Relaxed surfaces of LaCu5Sn (P63/mmc)

Miller indices refer to the conventional cell with roughly a = 5.1 Å, c = 20.4 Å. A slab's termination, or an adsorbate's site, needn't be the most stable one. Unless it was free, the lattice is the bulk crystal's, which may come from another functional.

A (0001) slab with H added as an adsorbate (Cu40HLa8Sn8), relaxed in RPBE with the first 45 atoms held:
57
Lattice="5.152 0 0 0 8.9236 0 0 0 36.5143" pbc="T T F"
La 0 8.874 6.972
Cu 0 3.028 7.705
Cu 2.576 7.223 7.688
Sn 2.576 1.777 7.991
Sn 0 5.796 8.015
Cu 0 1.475 9.706
Cu 1.296 3.741 9.727
Cu 3.856 3.741 9.727
Cu 1.29 8.153 9.683
Cu 3.862 8.153 9.683
Cu 2.576 5.925 9.787
La 2.576 1.486 11.688
La 0 5.955 11.733
Cu 0 0.004 11.809
Cu 0 2.97 11.835
Cu 2.576 7.46 11.837
Cu 2.576 4.445 11.858
Cu 0 1.486 13.949
Cu 1.284 8.183 13.944
Cu 3.868 8.183 13.944
Cu 1.287 3.718 13.965
Cu 3.865 3.718 13.965
Cu 2.576 5.95 13.955
Sn 2.576 1.49 15.212
Sn 0 5.945 15.233
Cu 0 2.967 16.092
Cu 2.576 7.445 16.069
La 2.576 4.466 17.008
La 0 8.919 17.006
Cu 2.576 1.495 17.922
Cu 0 5.941 17.945
Sn 0 2.971 18.803
Sn 2.576 7.44 18.781
Cu 1.289 0.744 20.049
Cu 3.863 0.744 20.049
Cu 2.576 2.976 20.066
Cu 1.292 5.202 20.07
Cu 3.86 5.202 20.07
Cu 0 7.436 20.059
Cu 0 0.017 22.157
Cu 2.576 1.492 22.179
Cu 2.576 4.458 22.206
Cu 0 5.925 22.177
La 0 2.976 22.327
La 2.576 7.431 22.281
Cu 1.277 0.728 24.287
Cu 3.876 0.728 24.287
Cu 2.577 3.006 24.299
Cu 0.001 7.451 24.288
Cu 1.273 5.234 24.361
Cu 3.876 5.236 24.361
Sn 5.151 2.692 25.926
Sn 2.579 7.636 25.883
Cu 2.575 1.507 26.307
Cu 0.001 6.203 26.436
La 2.576 4.629 27.113
H 0.007 5.464 27.865

A (0001) slab with H added as an adsorbate (Cu40HLa8Sn8), relaxed in RPBE with the first 45 atoms held:
57
Lattice="5.152 0 0 0 8.9236 0 0 0 36.5143" pbc="T T F"
La 0 8.874 6.972
Cu 0 3.028 7.705
Cu 2.576 7.223 7.688
Sn 2.576 1.777 7.991
Sn 0 5.796 8.015
Cu 0 1.475 9.706
Cu 1.296 3.741 9.727
Cu 3.856 3.741 9.727
Cu 1.29 8.153 9.683
Cu 3.862 8.153 9.683
Cu 2.576 5.925 9.787
La 2.576 1.486 11.688
La 0 5.955 11.733
Cu 0 0.004 11.809
Cu 0 2.97 11.835
Cu 2.576 7.46 11.837
Cu 2.576 4.445 11.858
Cu 0 1.486 13.949
Cu 1.284 8.183 13.944
Cu 3.868 8.183 13.944
Cu 1.287 3.718 13.965
Cu 3.865 3.718 13.965
Cu 2.576 5.95 13.955
Sn 2.576 1.49 15.212
Sn 0 5.945 15.233
Cu 0 2.967 16.092
Cu 2.576 7.445 16.069
La 2.576 4.466 17.008
La 0 8.919 17.006
Cu 2.576 1.495 17.922
Cu 0 5.941 17.945
Sn 0 2.971 18.803
Sn 2.576 7.44 18.781
Cu 1.289 0.744 20.049
Cu 3.863 0.744 20.049
Cu 2.576 2.976 20.066
Cu 1.292 5.202 20.07
Cu 3.86 5.202 20.07
Cu 0 7.436 20.059
Cu 0 0.017 22.157
Cu 2.576 1.492 22.179
Cu 2.576 4.458 22.206
Cu 0 5.925 22.177
La 0 2.976 22.327
La 2.576 7.431 22.281
Cu 0 7.458 24.23
Cu 1.3 0.71 24.34
Cu 3.852 0.71 24.34
Cu 2.576 2.961 24.344
Cu 1.291 5.227 24.332
Cu 3.861 5.227 24.332
Sn 0 2.845 25.777
Sn 2.576 7.498 25.943
Cu 0 6.13 26.328
Cu 2.576 1.359 26.478
La 2.576 4.349 27.128
H 2.576 2.092 27.909

A (10-10) slab with H added as an adsorbate (Cu40HLa8Sn8), relaxed in RPBE with the first 28 atoms held:
57
Lattice="5.152 0 0 0 20.8743 0 0 0 23.0763" pbc="T T F"
Cu 0 5.219 6.567
Sn 0 12.247 6.624
La 0 15.656 6.634
Sn 0 19.064 6.624
Cu 0 0.927 6.736
Cu 0 9.511 6.736
Cu 2.576 13.385 6.728
Cu 2.576 17.926 6.728
Cu 1.261 3.062 7.288
Cu 3.891 3.062 7.288
Cu 1.261 7.375 7.288
Cu 3.891 7.375 7.288
Cu 2.576 5.219 7.589
La 2.576 0.06 7.986
La 2.576 10.377 7.986
Cu 2.576 15.656 8.098
Cu 1.278 13.545 8.885
Cu 3.874 13.545 8.885
Cu 1.278 17.766 8.885
Cu 3.874 17.766 8.885
La 0 5.219 9.448
Cu 2.576 3.149 9.454
Cu 2.576 7.288 9.454
Cu 0 11.396 9.499
Cu 0 15.656 9.52
Cu 0 19.915 9.499
Sn 0 1.728 9.651
Sn 0 8.709 9.651
Sn 2.576 12.168 10.921
Sn 2.576 19.148 10.917
Cu 2.576 0.963 11.073
Cu 2.576 5.227 11.093
Cu 2.576 9.49 11.057
Cu 0 13.583 11.119
La 2.576 15.657 11.125
Cu 0 17.719 11.122
Cu 1.297 3.108 11.693
Cu 3.855 3.108 11.693
Cu 1.295 7.353 11.679
Cu 3.857 7.353 11.679
Cu 0 5.209 12.477
La 0 10.446 12.604
La 0 20.78 12.593
Cu 0 15.647 12.977
Cu 1.314 13.487 13.282
Cu 3.838 13.487 13.282
Cu 1.315 17.803 13.294
Cu 3.837 17.803 13.294
Cu 0 2.848 13.831
Cu 2.576 11.345 13.817
Sn 2.576 1.796 13.941
Cu 0 7.389 13.893
Sn 2.576 8.607 13.928
Cu 2.576 19.929 13.879
La 2.576 5.233 13.996
Cu 2.576 15.642 14.009
H 0 5.672 14.295

A (10-10) slab with H added as an adsorbate (Cu40HLa8Sn8), relaxed in RPBE with the first 28 atoms held:
57
Lattice="5.152 0 0 0 20.8743 0 0 0 23.0763" pbc="T T F"
Cu 0 5.219 6.567
Sn 0 12.247 6.624
La 0 15.656 6.634
Sn 0 19.064 6.624
Cu 0 0.927 6.736
Cu 0 9.511 6.736
Cu 2.576 13.385 6.728
Cu 2.576 17.926 6.728
Cu 1.261 3.062 7.288
Cu 3.891 3.062 7.288
Cu 1.261 7.375 7.288
Cu 3.891 7.375 7.288
Cu 2.576 5.219 7.589
La 2.576 0.06 7.986
La 2.576 10.377 7.986
Cu 2.576 15.656 8.098
Cu 1.278 13.545 8.885
Cu 3.874 13.545 8.885
Cu 1.278 17.766 8.885
Cu 3.874 17.766 8.885
La 0 5.219 9.448
Cu 2.576 3.149 9.454
Cu 2.576 7.288 9.454
Cu 0 11.396 9.499
Cu 0 15.656 9.52
Cu 0 19.915 9.499
Sn 0 1.728 9.651
Sn 0 8.709 9.651
Sn 2.576 12.162 10.923
Sn 2.576 19.149 10.923
Cu 2.576 0.958 11.066
Cu 2.576 5.219 11.089
Cu 2.576 9.479 11.066
Cu 0 13.585 11.119
La 2.576 15.656 11.125
Cu 0 17.726 11.119
Cu 1.296 3.097 11.685
Cu 3.856 3.097 11.685
Cu 1.296 7.34 11.685
Cu 3.856 7.34 11.685
Cu 0 5.219 12.475
La 0 10.47 12.603
La 0 20.841 12.603
Cu 0 15.656 12.985
Cu 1.315 13.493 13.285
Cu 3.838 13.492 13.285
Cu 1.315 17.819 13.285
Cu 3.838 17.819 13.285
Cu 2.576 11.353 13.846
Cu 2.576 19.958 13.846
Sn 2.576 1.827 13.945
Cu 0 2.984 13.863
Cu 0 7.453 13.863
Sn 2.576 8.61 13.945
La 2.579 5.219 13.993
Cu 2.576 15.656 14.006
H 5.147 5.219 14.251

A (10-10) slab with H added as an adsorbate (Cu40HLa8Sn8), relaxed in RPBE with the first 28 atoms held:
57
Lattice="5.152 0 0 0 20.8743 0 0 0 23.0763" pbc="T T F"
Cu 0 5.219 6.567
Sn 0 12.247 6.624
La 0 15.656 6.634
Sn 0 19.064 6.624
Cu 0 0.927 6.736
Cu 0 9.511 6.736
Cu 2.576 13.385 6.728
Cu 2.576 17.926 6.728
Cu 1.261 3.062 7.288
Cu 3.891 3.062 7.288
Cu 1.261 7.375 7.288
Cu 3.891 7.375 7.288
Cu 2.576 5.219 7.589
La 2.576 0.06 7.986
La 2.576 10.377 7.986
Cu 2.576 15.656 8.098
Cu 1.278 13.545 8.885
Cu 3.874 13.545 8.885
Cu 1.278 17.766 8.885
Cu 3.874 17.766 8.885
La 0 5.219 9.448
Cu 2.576 3.149 9.454
Cu 2.576 7.288 9.454
Cu 0 11.396 9.499
Cu 0 15.656 9.52
Cu 0 19.915 9.499
Sn 0 1.728 9.651
Sn 0 8.709 9.651
Sn 2.578 12.169 10.921
Sn 2.572 19.143 10.943
Cu 2.537 0.958 11.059
Cu 2.576 5.217 11.065
Cu 2.579 9.477 11.073
Cu 5.148 13.584 11.119
La 2.566 15.675 11.139
Cu 0.03 17.731 11.105
Cu 1.294 3.102 11.699
Cu 3.846 3.095 11.695
Cu 1.299 7.334 11.689
Cu 3.857 7.33 11.689
Cu 0.004 5.22 12.465
La 0.005 10.485 12.596
La 5.106 20.835 12.62
Cu 0.006 15.646 12.987
Cu 3.784 17.786 13.198
Cu 1.313 13.487 13.284
Cu 3.83 13.492 13.278
Cu 1.222 17.847 13.367
Cu 0.004 7.479 13.849
Cu 2.581 11.35 13.831
Cu 2.461 19.985 13.848
Cu 0.005 2.958 13.852
La 2.584 5.207 13.947
Sn 2.584 1.822 13.976
Sn 2.58 8.613 13.955
Cu 2.549 15.661 13.999
H 0.994 19.23 14.32
